Relaxed surfaces of MgIrAc3 (Pnma)

Miller indices refer to the conventional cell with roughly a = 8.3 Å, b = 11.5 Å, c = 8.0 Å. A slab's termination, or an adsorbate's site, needn't be the most stable one. Unless it was free, the lattice is the bulk crystal's, which may come from another functional.

A (101) slab (24 Ac, 8 Ir and 8 Mg atoms), relaxed in r2SCAN+rVV10 with the first 20 atoms held:
40
Lattice="11.4309 0 0 0 11.6561 0 0 0 25.439" pbc="T T F"
Ac 5.879 6.189 10.65
Ac 5.879 11.295 10.65
Ac 3.429 2.914 10.844
Ac 9.128 8.742 10.827
Ir 3.026 0 11.237
Ir 8.742 0 11.237
Ir 3.026 5.828 11.237
Ir 8.742 5.828 11.237
Ac 8.356 2.914 11.648
Ac 2.624 8.742 11.631
Ac 0.174 0.361 11.825
Ac 0.174 5.467 11.825
Mg 5.723 8.742 13.614
Mg 11.171 8.742 13.886
Ac 3.67 0.361 14.088
Ac 3.67 5.467 14.088
Ac 8.211 6.189 14.101
Ac 8.211 11.295 14.101
Mg 0.709 2.914 14.303
Mg 6.158 2.914 14.575
Ac 2.389 5.847 8.429
Mg 4.632 8.742 8.397
Ac 2.389 11.637 8.429
Ac 9.345 0.371 8.47
Ac 9.345 5.457 8.47
Mg 0.275 8.742 8.529
Mg 6.249 2.914 8.586
Mg 0.282 2.914 9.14
Ac 0.292 6.212 16.392
Ac 0.292 11.272 16.392
Ac 9.291 2.914 16.478
Ac 3.676 8.742 16.549
Ir 3.205 0.023 16.847
Ir 3.205 5.805 16.847
Ir 8.814 5.881 16.844
Ir 8.814 11.603 16.844
Ac 2.691 2.914 17.218
Ac 8.404 8.742 17.162
Ac 6.017 0.534 17.403
Ac 6.017 5.294 17.403

A (111) slab (36 Ac, 12 Ir and 12 Mg atoms), relaxed in r2SCAN+rVV10 with the first 25 atoms held:
60
Lattice="11.4309 0 0 5.603 12.9815 0 0 0 31.0263" pbc="T T F"
Ac 9.128 4.257 12.309
Mg 6.312 10.476 12.864
Ac 2.624 3.903 13.031
Mg 11.761 10.356 13.109
Ac 5.879 6.627 13.274
Ac 9.273 12.862 13.796
Ir 3.026 6.693 13.96
Ir 8.742 6.693 13.96
Ac 8.211 0.524 14.125
Ac 11.605 6.759 14.647
Mg 5.723 3.03 14.812
Ac 14.86 9.483 14.889
Mg 11.171 2.91 15.056
Ac 8.356 9.129 15.611
Ac 5.879 12.509 16.157
Ac 8.211 5.108 16.372
Ir 8.742 11.926 16.526
Ir 14.457 11.926 16.526
Ac 3.67 5.762 16.679
Ac 11.605 11.343 16.894
Ac 3.525 1.742 17.44
Mg 12.14 7.96 17.995
Ac 8.452 1.388 18.162
Mg 6.158 7.84 18.24
Ac 11.707 4.112 18.405
Ac 11.606 8.842 8.224
Ac 8.328 6.323 8.344
Mg 5.922 12.777 8.507
Ac 9.491 2.54 8.811
Ir 8.753 9.044 8.88
Ac 2.368 2.942 9.023
Ir 14.293 9.293 9.025
Ac 5.803 9.211 9.461
Mg 11.365 5.447 9.946
Mg 5.153 5.489 9.87
Ac 9.088 11.782 9.972
Ac 14.009 11.595 10.508
Ac 5.889 2.227 11.136
Ac 13.913 7.658 11.245
Ir 3.07 1.43 11.3
Ir 8.721 1.447 11.281
Ac 9.309 8.268 11.585
Ac 11.621 0.926 11.828
Ac 15.235 10.423 18.972
Ir 8.875 4.244 19.116
Ir 3.154 4.317 19.215
Ac 8.049 10.911 19.293
Ac 6.019 4.108 19.762
Ac 9.056 7.12 19.799
Mg 11.407 0.576 20.126
Mg 5.408 0.271 20.173
Ir 6.5 8.354 20.695
Ac 3.581 7.068 20.811
Ac 11.664 9.768 21.162
Ac 2.665 2.544 21.329
Ac 9.65 3.483 21.698
Ir 14.377 9.947 21.692
Ac 13.988 12.718 22.011
Mg 6.877 6.475 22.461
Ac 5.715 10.192 22.577

A (010) slab (12 Ac, 4 Ir and 4 Mg atoms), relaxed in r2SCAN+rVV10 with the first 10 atoms held:
20
Lattice="8.003 0 0 0 8.162 0 0 0 24.9035" pbc="T T F"
Mg 3.811 3.589 11.175
Ac 7.44 4.069 11.175
Mg 0.19 7.67 11.175
Ac 4.565 8.15 11.175
Ac 1.585 1.625 13.728
Ac 2.416 5.706 13.728
Ir 4.001 0 14.089
Ir 0 4.081 14.089
Ac 5.587 2.456 14.451
Ac 6.418 6.537 14.451
Ac 5.546 2.433 8.026
Ac 6.459 6.514 8.026
Ir 7.929 4.029 8.393
Ir 4.075 8.11 8.393
Ac 1.617 1.616 8.66
Ac 2.385 5.697 8.66
Ac 3.509 0.048 16.928
Mg 7.769 0.487 16.893
Ac 0.492 4.13 16.928
Mg 4.235 4.568 16.893

A (120) slab (36 Ac, 12 Ir and 12 Mg atoms), relaxed in r2SCAN+rVV10 with the first 22 atoms held:
60
Lattice="8.003 0 0 0 20.0584 0 0 0 29.6643" pbc="T T F"
Ac 5.587 1.657 12.278
Mg 0.19 7.805 12.643
Ir 0 3.19 12.929
Ac 4.565 8.195 12.922
Ir 0 13.219 12.929
Ac 3.438 18.244 12.936
Mg 7.812 18.634 13.214
Ac 2.416 4.723 13.579
Ac 6.418 15.428 14.062
Ac 2.416 14.332 14.167
Ac 6.418 4.979 14.65
Mg 3.811 11.126 15.015
Ac 0.563 1.507 15.307
Ir 4.001 6.511 15.3
Ac 7.44 11.516 15.293
Ir 4.001 16.541 15.3
Mg 4.192 1.897 15.586
Ac 1.585 8.044 15.951
Ac 5.587 18.749 16.433
Ac 1.585 17.653 16.539
Ac 5.587 8.3 17.021
Mg 0.19 14.447 17.386
Mg 0.273 1.413 8.137
Ac 4.314 1.763 8.435
Ac 3.161 12.532 8.584
Ac 6.064 9.668 8.675
Mg 7.074 13.523 8.688
Ac 2.199 18.074 8.67
Ir 7.559 16.243 8.846
Ac 2.226 7.922 9.271
Ac 6.515 18.615 9.839
Mg 5.109 15.458 10.111
Ir 7.65 8.129 10.285
Ir 3.707 10.282 10.314
Mg 3.707 4.628 10.388
Ir 3.92 19.84 10.405
Ac 7.423 5.067 10.489
Ac 0.872 15.338 11.002
Ac 1.578 1.345 11.303
Ac 1.132 10.861 11.511
Ac 5.35 12.213 11.851
Ac 3.259 4.688 17.501
Ac 4.629 14.783 17.652
Ir 0.054 9.733 17.773
Ir 7.983 19.833 17.811
Mg 7.743 5.319 17.997
Ac 2.418 11.446 18.165
Ac 6.356 2.053 18.841
Ac 2.471 0.906 18.882
Ac 6.563 11.613 19.46
Mg 3.675 17.547 19.75
Ac 7.515 17.864 19.82
Ac 1.044 8.056 19.939
Ir 3.918 3.373 19.963
Ir 4.072 13.017 20.105
Ac 5.284 5.764 20.648
Ac 1.668 14.52 20.581
Ac 1.445 4.205 20.991
Mg 3.29 11.015 21.544
Ac 5.537 14.888 21.539

A (120) slab (60 Ac, 20 Ir and 20 Mg atoms), relaxed in r2SCAN+rVV10 with the first 22 atoms held:
100
Lattice="8.003 0 0 0 20.0584 0 0 0 39.1503" pbc="T T F"
Ac 5.587 8.3 17.021
Mg 0.19 14.447 17.386
Ac 3.438 4.828 17.679
Ir 0 9.833 17.672
Ac 4.565 14.837 17.665
Ir 0 19.862 17.672
Mg 7.812 5.218 17.957
Ac 2.416 11.365 18.322
Ac 6.418 2.012 18.805
Ac 2.416 0.916 18.91
Ac 6.418 11.621 19.393
Mg 3.811 17.768 19.758
Ir 4.001 3.125 20.043
Ir 4.001 13.154 20.043
Ac 7.44 18.159 20.036
Ac 0.563 8.149 20.05
Mg 4.192 8.539 20.329
Ac 1.585 14.687 20.694
Ac 5.587 5.333 21.176
Ac 1.585 4.237 21.282
Ac 5.587 14.942 21.764
Mg 0.19 1.031 22.129
Mg 0.19 1.622 8.269
Ac 4.205 1.826 8.4
Ac 3.077 12.549 8.625
Mg 7.137 13.555 8.748
Ac 2.239 18.015 8.7
Ac 6.127 9.668 8.786
Ir 7.672 16.251 8.905
Ac 2.079 7.991 9.357
Ac 6.553 18.675 9.74
Mg 5.16 15.523 10.066
Ir 3.699 10.279 10.284
Ir 3.939 19.865 10.342
Mg 3.641 4.71 10.441
Ac 7.424 5.125 10.521
Ir 7.592 8.215 10.743
Ac 0.858 15.381 11.167
Ac 1.614 1.368 11.389
Ac 1.15 10.833 11.713
Ac 5.282 12.308 11.845
Ac 5.579 1.745 12.15
Ac 4.931 8.217 12.406
Ac 3.638 18.117 12.772
Ir 7.963 3.334 12.871
Mg 0.552 7.554 12.989
Ir 7.903 13.214 13.01
Mg 7.829 18.593 13.153
Ac 2.44 4.698 13.734
Ac 6.469 15.424 14.261
Ac 2.356 14.069 14.439
Ac 6.376 4.972 14.707
Mg 3.71 10.741 14.871
Ir 4.049 6.644 15.196
Ir 3.963 16.467 15.242
Ac 0.448 1.555 15.302
Ac 7.297 11.497 15.313
Mg 4.121 1.815 15.493
Ac 1.672 7.986 16.171
Ac 1.585 17.681 16.436
Ac 5.561 18.716 16.441
Ac 4.607 1.426 22.407
Ir 7.994 6.452 22.431
Ac 3.464 11.454 22.428
Ir 8.001 16.467 22.424
Mg 7.811 11.893 22.727
Ac 2.409 18.034 23.004
Ac 6.421 8.661 23.579
Ac 2.4 7.562 23.682
Ac 6.393 18.266 24.134
Mg 3.814 4.34 24.382
Ac 7.4 4.723 24.799
Ir 4 9.772 24.811
Ir 4.005 19.819 24.764
Ac 0.453 14.849 24.89
Mg 4.145 15.044 25.052
Ac 1.549 1.261 25.336
Ac 1.585 10.997 25.986
Ac 5.6 11.97 25.979
Ac 5.474 1.496 26.672
Mg 0.188 7.822 27.03
Ac 3.24 17.938 26.95
Ir 0.029 2.941 27.205
Ac 4.597 8.042 27.177
Ir 7.961 13.072 27.375
Mg 7.711 18.567 27.471
Ac 2.413 4.678 27.574
Ac 2.448 14.175 28.436
Ac 6.318 15.332 28.395
Ac 6.596 4.852 28.896
Mg 3.604 10.713 29.294
Ac 7.552 10.984 29.303
Ac 1.063 1.267 29.35
Ir 3.877 16.653 29.457
Ir 4.081 6.178 29.575
Ac 5.25 19.042 30.141
Ac 1.685 7.623 30.18
Ac 1.413 17.508 30.472
Mg 3.437 4.033 30.886
Ac 5.549 8.036 31.031

A (101) slab (48 Ac, 16 Ir and 16 Mg atoms), relaxed in r2SCAN+rVV10 with the first 24 atoms held:
80
Lattice="11.6561 0 0 0 22.8618 0 0 0 27.2287" pbc="T T F"
Ac 2.914 3.075 11.648
Ac 8.742 8.807 11.631
Ac 2.914 14.506 11.648
Ac 8.742 20.238 11.631
Ac 0.361 11.257 11.825
Ac 5.467 11.257 11.825
Ac 0.361 22.688 11.825
Ac 5.467 22.688 11.825
Mg 8.742 5.708 13.614
Mg 8.742 17.139 13.614
Mg 8.742 0.259 13.886
Mg 8.742 11.69 13.886
Ac 6.189 3.22 14.101
Ac 11.295 3.22 14.101
Ac 0.361 7.761 14.088
Ac 5.467 7.761 14.088
Ac 6.189 14.651 14.101
Ac 11.295 14.651 14.101
Ac 0.361 19.192 14.088
Ac 5.467 19.192 14.088
Mg 2.914 10.722 14.303
Mg 2.914 22.153 14.303
Mg 2.914 5.273 14.575
Mg 2.914 16.704 14.575
Mg 8.742 6.217 8.259
Mg 8.742 18.663 8.337
Ac 0.242 2.096 8.425
Ac 5.586 2.096 8.425
Ac 6.102 9.015 8.435
Ac 11.382 9.015 8.435
Ac 0.745 13.656 8.425
Ac 5.083 13.656 8.425
Ac 0.19 20.472 8.434
Ac 5.638 20.472 8.434
Mg 2.914 5.039 8.603
Mg 2.914 16.815 8.649
Mg 8.742 22.464 8.659
Mg 2.914 10.943 9.134
Mg 2.914 22.693 9.273
Ac 6.343 16.96 10.628
Ac 11.141 16.96 10.628
Ac 6.234 5.553 10.688
Ac 11.251 5.553 10.688
Ac 8.742 13.462 10.726
Ac 8.742 2.332 10.982
Ac 2.914 7.875 11.044
Ir -0.001 8.417 11.145
Ir 5.829 8.417 11.145
Ir 5.841 14.106 11.096
Ir 11.643 14.106 11.096
Ir 0.026 2.701 11.157
Ir 5.802 2.701 11.157
Ac 2.914 19.347 11.207
Ir 0 19.789 11.169
Ir 5.828 19.789 11.169
Ac 6.2 22.545 16.303
Ac 11.284 22.545 16.303
Ac 6.189 11.134 16.36
Ac 11.295 11.134 16.36
Ac 2.914 2.155 16.468
Ac 2.914 13.59 16.459
Ac 8.742 19.212 16.499
Ac 8.742 7.774 16.553
Ir 5.866 2.603 16.84
Ir 11.618 2.603 16.84
Ir 0.014 8.204 16.848
Ir 5.814 8.204 16.848
Ir 5.884 14.043 16.846
Ir 11.6 14.043 16.846
Ir 0.022 19.647 16.886
Ir 5.806 19.647 16.886
Ac 8.742 2.777 17.248
Ac 2.914 8.685 17.194
Ac 8.742 14.423 17.168
Ac 2.914 20.148 17.188
Ac 0.484 5.386 17.407
Ac 5.344 5.386 17.407
Ac 0.504 16.848 17.417
Ac 5.324 16.848 17.417
Mg 8.742 22.061 18.795

A (201) slab (36 Ac, 12 Ir and 12 Mg atoms), relaxed in r2SCAN+rVV10 with the first 22 atoms held:
60
Lattice="11.6561 0 0 0 17.9669 0 0 0 26.6218" pbc="T T F"
Mg 8.742 3.815 11.451
Ac 8.742 11.909 11.536
Ir 0 12.405 11.802
Ir 5.828 12.405 11.802
Ac 2.914 12.901 12.068
Mg 2.914 3.029 12.153
Ac 0.361 0.154 12.892
Ac 5.467 0.154 12.892
Mg 8.742 16.023 13.095
Ac 0.361 9.877 13.269
Ac 5.467 9.877 13.269
Ac 2.914 6.479 13.375
Ir 0 6.986 13.62
Ir 5.828 6.986 13.62
Ac 8.742 7.493 13.865
Ac 6.189 4.095 13.97
Ac 11.295 4.095 13.97
Mg 2.914 15.916 14.144
Ac 6.189 13.819 14.348
Ac 11.295 13.819 14.348
Mg 8.742 10.944 15.086
Ac 8.742 1.072 15.171
Ac 8.742 5.153 8.053
Ir 0.039 5.253 8.39
Ir 5.789 5.253 8.39
Ac 2.914 5.75 8.494
Mg 2.914 13.674 8.71
Ac 0.42 10.906 9.359
Ac 5.408 10.906 9.359
Mg 8.742 8.954 9.497
Ac 0.251 2.802 9.69
Ac 5.577 2.802 9.69
Ac 2.914 17.388 9.812
Ir 0.061 17.835 10.119
Ir 5.767 17.835 10.119
Ac 6.235 14.967 10.307
Ac 11.249 14.967 10.307
Ac 8.742 0.394 10.399
Ac 6.165 6.746 10.682
Ac 11.319 6.746 10.682
Mg 2.914 8.751 10.658
Ir 5.857 1.474 15.549
Ir 11.627 1.474 15.549
Ac 2.914 1.819 15.47
Mg 2.914 9.856 16.14
Mg 8.742 5.061 16.526
Ac 0.173 7.268 16.457
Ac 5.655 7.268 16.457
Ac 2.914 13.467 16.708
Mg 2.914 4.985 16.828
Ac 0.449 16.933 17.01
Ac 5.379 16.933 17.01
Ir 5.86 14.047 17.161
Ir 11.624 14.047 17.161
Ac 8.742 14.603 17.37
Ac 6.244 11.312 17.517
Ac 11.241 11.312 17.517
Ac 6.051 3.078 17.849
Ac 11.433 3.078 17.849
Mg 8.742 0.412 18.574

A (122) slab (48 Ac, 16 Ir and 16 Mg atoms), relaxed in r2SCAN+rVV10 with the first 32 atoms held:
80
Lattice="14.1391 0 0 -4.5298 17.6069 0 0 0 28.0338" pbc="T T F"
Ac 0.874 4.649 12.007
Ac 10.065 11.709 12.062
Ac -0.795 14.375 12.075
Mg 2.569 12.408 12.449
Ac 6.275 13.606 12.386
Mg 12.119 2.576 12.526
Ir 0.275 7.492 12.488
Ir 5.079 16.295 12.488
Ac 8.414 1.378 12.59
Ac 1.345 0.609 12.901
Ac 4.623 3.275 12.914
Ac -0.325 10.335 12.969
Ac 6.745 9.565 13.28
Ac 2.996 7.947 13.582
Mg 0.52 17.31 13.687
Ir 7.344 3.708 14.017
Ir -1.99 12.512 14.017
Mg 9.639 7.713 14.347
Ac 7.163 17.076 14.452
Ac 3.414 15.458 14.754
Ac 10.065 4.141 15.12
Ac -0.795 6.808 15.133
Ac -3.656 14.689 15.065
Ac 6.275 6.038 15.444
Mg 2.569 4.841 15.507
Ir 5.079 8.728 15.546
Ir -4.255 17.532 15.546
Ac 3.884 11.418 15.648
Mg 7.59 12.615 15.585
Ac -0.325 2.768 16.027
Ac 10.954 10.648 15.959
Ac 0.093 13.315 15.972
Ir 11.901 1.261 8.166
Ac -2.365 14.55 8.536
Mg -0.15 5.235 8.75
Ac 8.175 12.982 8.859
Ac 0.274 1.573 9.108
Ac 3.56 4.408 9.063
Ac 0.952 12.261 9.124
Ac 10.72 3.493 9.282
Mg -2.274 10.73 9.27
Ac 8.412 8.784 9.419
Ir 0.228 14.973 9.449
Ir 9.677 6.254 9.619
Mg 6.93 2.773 9.653
Ac 4.288 0.28 10.028
Ac 1.47 8.223 9.966
Ac 4.597 10.785 10.094
Ac 6.8 17.121 10.198
Ac 2.948 15.433 10.597
Mg 5.014 7.242 10.808
Ir 7.347 11.187 10.838
Ir 2.535 2.477 10.855
Ac 11.695 7.159 11.278
Mg 9.642 15.27 11.291
Ac 8.068 5.487 11.749
Ac 6.59 1.92 16.223
Ac 2.971 0.294 16.696
Mg 0.538 9.698 16.749
Mg 9.685 0.35 17.167
Ir 12.201 4.977 17.184
Ir 2.785 13.819 17.202
Ac 7.225 9.593 17.438
Ac 3.363 7.906 17.669
Ac 10.367 7.11 18.016
Ac 5.632 14.301 18.057
Ac 8.649 16.915 18.25
Ir 4.979 1.208 18.398
Mg 7.794 4.54 18.364
Ir 9.958 9.992 18.538
Ac 4.056 3.853 18.647
Ac 1.764 16.245 18.56
Ac 0.331 5.952 18.661
Ac 9.312 12.88 18.957
Ac 11.206 3.115 19.059
Mg -1.27 13.921 19.069
Ac 1.977 11.997 19.169
Mg 0.806 2.41 19.317
Ac -1.576 10.251 19.517
Ir 7.656 14.882 19.801

A (221) slab (48 Ac, 16 Ir and 16 Mg atoms), relaxed in r2SCAN+rVV10 with the first 32 atoms held:
80
Lattice="14.2297 0 0 4.6816 17.3462 0 0 0 28.1385" pbc="T T F"
Ac 0.729 2.65 12.038
Ac 8.436 1.723 12.101
Mg 7.443 13.167 12.229
Ac 4.827 3.648 12.301
Ac 10.776 11.163 12.421
Ir 9.548 8.5 12.527
Ir 4.774 17.173 12.527
Ac 8.32 5.837 12.633
Mg 11.653 3.832 12.825
Ac 14.269 13.352 12.753
Ac 4.138 14.35 13.016
Ac 10.66 15.277 12.953
Ac 1.797 6.444 13.336
Mg 5.102 7.835 13.624
Ac 11.928 7.332 13.861
Ir 7.207 3.519 14.069
Ir 16.663 12.192 14.069
Ac 7.168 17.052 14.277
Mg 13.994 16.549 14.514
Ac 12.618 0.594 14.803
Ac 14.958 10.034 15.123
Ac 8.436 9.108 15.185
Mg 2.761 3.206 15.313
Ac 4.827 11.032 15.386
Ac 6.095 1.201 15.506
Ir 14.322 7.211 15.612
Ir 9.548 15.885 15.612
Ac 8.32 13.222 15.718
Ac 9.587 3.391 15.838
Mg 11.653 11.217 15.91
Ac 5.979 5.315 16.038
Ac 13.686 4.389 16.1
Ir 7.081 14.588 8.093
Ac 7.083 2.214 8.454
Mg 13.821 2.238 8.723
Ac 3.14 3.105 8.81
Ac 5.424 12.622 8.966
Mg 7.462 5.675 9.25
Ac 13.376 11.678 9.255
Ac 9.371 13.754 9.266
Ir 9.481 1.215 9.423
Ac 10.629 3.833 9.395
Ir 4.836 9.855 9.641
Ac 13.089 15.843 9.657
Mg 16.369 13.94 9.94
Ac 14.017 5.791 9.973
Ac 4.139 7.069 9.968
Ac 10.686 7.893 9.993
Ac 6.359 16.418 10.067
Mg 4.973 0.46 10.669
Ir 2.369 4.87 10.863
Ir 11.891 13.463 10.85
Ac 11.841 0.158 10.956
Ac 7.079 9.649 11.235
Mg 13.898 9.124 11.55
Ac 3.031 10.59 11.638
Ac 16.1 13.793 16.485
Mg 5.236 15.198 16.535
Ac 12.024 14.647 16.713
Ac 2.557 6.906 17.219
Ir 11.994 2.181 17.277
Ir 7.229 10.949 17.263
Mg 9.561 6.645 17.418
Ac 12.797 7.982 17.934
Ac 14.947 17.303 18.102
Mg 16.87 10.493 18.226
Ac 0.392 1.122 18.265
Ac 5.87 8.665 18.442
Ir 14.2 14.46 18.443
Ac 8.508 16.437 18.377
Mg 7.5 2.154 18.674
Ir 4.951 5.926 18.682
Ac 9.649 10.456 18.694
Ac 3.878 3.153 18.83
Ac 5.726 12.732 18.909
Ac 13.623 11.847 19.03
Ac 11.146 3.926 19.313
Mg 14.761 4.828 19.395
Ac 7.4 5.373 19.848
Ir 2.559 0.951 19.885

A (103) slab (60 Ac, 20 Ir and 20 Mg atoms), relaxed in r2SCAN+rVV10 with the first 36 atoms held:
100
Lattice="11.6561 0 0 0 25.7607 0 0 0 28.4216" pbc="T T F"
Ac 6.189 13.329 11.941
Ac 11.295 13.329 11.941
Ac 2.914 6.529 12.214
Ac 8.742 19.432 12.207
Ac 6.189 9.192 12.419
Ac 11.295 9.192 12.419
Mg 8.742 15.775 12.609
Mg 2.914 1.96 12.915
Mg 8.742 3.013 12.971
Mg 2.914 14.958 13.277
Ac 0.361 21.541 13.467
Ac 5.467 21.541 13.467
Ac 2.914 11.301 13.679
Ac 8.742 24.204 13.672
Ac 0.361 17.404 13.945
Ac 5.467 17.404 13.945
Ir 0 11.488 14.211
Ir 5.828 11.488 14.211
Ir 0 24.368 14.211
Ir 5.828 24.368 14.211
Ac 6.189 5.571 14.477
Ac 11.295 5.571 14.477
Ac 8.742 11.674 14.742
Ac 2.914 24.531 14.75
Ac 6.189 1.434 14.955
Ac 11.295 1.434 14.955
Mg 8.742 8.017 15.145
Mg 2.914 19.962 15.45
Mg 8.742 21.015 15.507
Mg 2.914 7.2 15.812
Ac 0.361 13.783 16.003
Ac 5.467 13.783 16.003
Ac 2.914 3.543 16.215
Ac 8.742 16.446 16.208
Ac 0.361 9.646 16.48
Ac 5.467 9.646 16.48
Ac 0.363 11.375 8.473
Ac 5.466 11.375 8.473
Mg 8.742 19.576 8.659
Ac 8.742 13.737 8.773
Ac 2.914 1.044 8.944
Mg 2.914 4.687 9.022
Ac 0.581 7.446 9.052
Ac 5.247 7.446 9.052
Ir 5.859 14.034 9.185
Ir 11.625 14.034 9.185
Ir 0.022 1.156 9.364
Ir 5.806 1.156 9.364
Ac 0.116 21.153 9.508
Ac 5.712 21.153 9.508
Ac 8.742 0.951 9.618
Mg 8.742 10.02 9.767
Ac 2.914 14.286 9.782
Ac 6.398 16.875 9.86
Ac 11.086 16.875 9.86
Mg 2.914 9.95 10.385
Mg 8.742 22.856 10.45
Ac 0.178 3.4 10.958
Ac 5.651 3.4 10.958
Mg 2.914 22.662 11.062
Ac 8.742 6.284 11.331
Ac 2.914 18.823 11.436
Ac 0.27 25.002 11.363
Ac 5.558 25.002 11.363
Ir 0.045 6.316 11.579
Ir 5.783 6.316 11.579
Ir 0.005 19.19 11.56
Ir 5.823 19.19 11.56
Ir 5.873 16.659 16.843
Ir 11.611 16.659 16.843
Ir 5.833 3.785 16.862
Ir 11.651 3.785 16.862
Ac 8.742 4.152 16.986
Ac 2.914 16.691 17.091
Ac 6.098 23.733 17.058
Ac 11.386 23.733 17.058
Mg 8.742 0.313 17.36
Ac 6.006 19.575 17.463
Ac 11.479 19.575 17.463
Mg 2.914 0.119 17.972
Mg 8.742 13.025 18.036
Ac 0.57 6.1 18.562
Ac 5.258 6.1 18.562
Ac 8.742 8.689 18.639
Mg 2.914 12.955 18.654
Ac 2.914 22.024 18.803
Ac 5.945 1.822 18.914
Ac 11.54 1.822 18.914
Ir 5.85 21.819 19.058
Ir 11.634 21.819 19.058
Ir 0.031 8.941 19.236
Ir 5.797 8.941 19.236
Ac 6.409 15.529 19.37
Ac 11.075 15.529 19.37
Mg 8.742 18.288 19.4
Ac 8.742 21.931 19.478
Ac 2.914 9.238 19.649
Mg 2.914 3.399 19.763
Ac 6.191 11.6 19.949
Ac 11.294 11.6 19.949

A (141) slab (48 Ac, 16 Ir and 16 Mg atoms), relaxed in r2SCAN+rVV10 with the first 32 atoms held:
80
Lattice="11.4309 0 0 -0.4498 25.6579 0 0 0 25.9948" pbc="T T F"
Ac 5.654 8.2 11.111
Ac 3.3 1.792 11.513
Ac 8.807 14.606 11.521
Ac -0.276 19.982 11.644
Ir 2.802 7.841 11.699
Ir 8.517 7.841 11.699
Ir 2.577 20.67 11.699
Ir 8.292 20.67 11.699
Ac 5.429 21.357 11.755
Ac 8.227 1.075 11.878
Ac 2.303 13.889 11.886
Ac -0.051 7.482 12.288
Ac 7.986 5.126 12.678
Ac 3.22 17.966 12.673
Mg 10.876 24.966 12.779
Mg 4.894 24.724 12.903
Mg 6.087 11.524 13.092
Mg 0.105 11.282 13.216
Ac 3.445 5.465 13.317
Ac 7.761 18.283 13.322
Ac 0.051 3.109 13.707
Ac 3.204 9.515 14.117
Ac 8.678 22.359 14.109
Ac 5.552 14.892 14.24
Ir 2.914 2.75 14.295
Ir 8.629 2.75 14.295
Ir 2.689 15.579 14.295
Ir 8.405 15.579 14.295
Ac -0.174 16.266 14.351
Ac 8.131 8.799 14.482
Ac 2.174 21.643 14.474
Ac 5.777 2.391 14.884
Ac 8.218 2.825 8.292
Mg 11.043 20.734 8.262
Mg 5.878 21.559 8.27
Ac 3.107 15.583 8.363
Ac -0.215 13.342 8.535
Ac 8.976 6.677 9.135
Ac 2.956 19.438 9.13
Ac 5.287 25.192 9.093
Ir 8.61 0.234 9.184
Ac 0.094 0.725 9.176
Ir 2.633 12.975 9.207
Ir 2.912 0.124 9.331
Ir 8.528 12.939 9.345
Ac 8.036 18.836 9.416
Ac 2.352 5.919 9.528
Ac 5.597 12.649 9.605
Mg 0.193 16.854 10.039
Ac 8.783 23.081 10.026
Ac 2.067 10.241 10.133
Mg 5.654 4.42 10.165
Mg 10.876 4.052 10.359
Ac 1.947 23.367 10.611
Mg 5.621 16.371 10.668
Ac 9.02 10.62 10.785
Ac 1.961 25.629 15.21
Mg 5.36 19.877 15.327
Ac 9.035 12.881 15.384
Mg 0.555 6.538 15.636
Mg 5.777 6.171 15.83
Ac 9.364 0.349 15.862
Ac 2.198 13.167 15.969
Mg 10.789 19.394 15.956
Ac 5.384 23.6 16.39
Ac 9.079 4.671 16.467
Ac 2.945 17.412 16.579
Ir 2.454 23.31 16.65
Ir 8.519 10.467 16.663
Ac -0.094 9.866 16.819
Ir 2.821 10.357 16.811
Ir 8.348 23.273 16.788
Ac 2.455 3.914 16.86
Ac 5.694 11.056 16.902
Ac 8.025 16.811 16.865
Ac -0.235 22.907 17.46
Ac 7.874 20.665 17.631
Ac 3.213 7.766 17.703
Mg 5.104 14.69 17.725
Mg -0.062 15.514 17.732

A (011) slab (36 Ac, 12 Ir and 12 Mg atoms), relaxed in r2SCAN+rVV10:
60
Lattice="8.162 0 0 0 14.1391 0 0 0 35.5928" pbc="T T F"
Ir 4.035 4.949 8.156
Ac 1.692 3.8 8.795
Mg 3.812 0.11 9.544
Ac 6.202 10.695 9.481
Ac 1.874 10.874 9.494
Ac 5.592 3.445 9.845
Ac 8.043 0.035 9.9
Ac 3.839 6.994 9.959
Mg 8.097 7.63 9.965
Ir 0.049 2.638 10.976
Ir 4.022 9.747 10.983
Ac 2.48 1.899 12.534
Ac 0.173 5.157 12.545
Ac 4.208 12.304 12.46
Mg 7.947 11.938 12.59
Mg 4.532 4.966 13.025
Ac 1.891 9.01 12.957
Ac 5.944 8.611 13.099
Ac 6.572 1.538 13.292
Ir 4.111 0.342 14.466
Ir 0.044 7.36 14.502
Ac 1.667 13.201 15.486
Ac 2.423 6.143 15.763
Mg 0.503 2.799 15.957
Mg 3.903 9.778 16.031
Ac 5.792 12.826 16.202
Ac 6.538 5.762 16.318
Ac 8.158 9.479 16.537
Ac 4.129 2.381 16.596
Ir 0.076 12.175 17.721
Ir 4.157 5.053 17.872
Ac 0.048 0.708 18.997
Ac 4.077 7.75 19.056
Ac 2.457 11.467 19.275
Ac 1.711 4.402 19.391
Mg 4.584 0.291 19.636
Mg 7.984 7.451 19.562
Ac 6.504 11.085 19.83
Ac 5.748 4.028 20.107
Ir 0.03 2.748 21.127
Ir 4.125 9.868 21.091
Ac 2.49 1.551 22.301
Ac 1.863 8.618 22.494
Ac 5.972 8.218 22.636
Mg 0.451 12.263 22.568
Mg 3.866 5.29 23.003
Ac 4.254 12.072 23.048
Ac 6.561 1.191 23.059
Ac 0.127 4.924 23.132
Ir 4.13 0.451 24.617
Ir 8.103 7.481 24.609
Mg 4.016 9.599 25.628
Ac 7.92 10.235 25.634
Ac 3.962 3.054 25.693
Ac 1.511 13.784 25.747
Mg 7.893 2.98 26.048
Ac 5.955 6.354 26.099
Ac 2.121 6.533 26.112
Ac 5.773 13.429 26.798
Ir 8.116 12.28 27.437
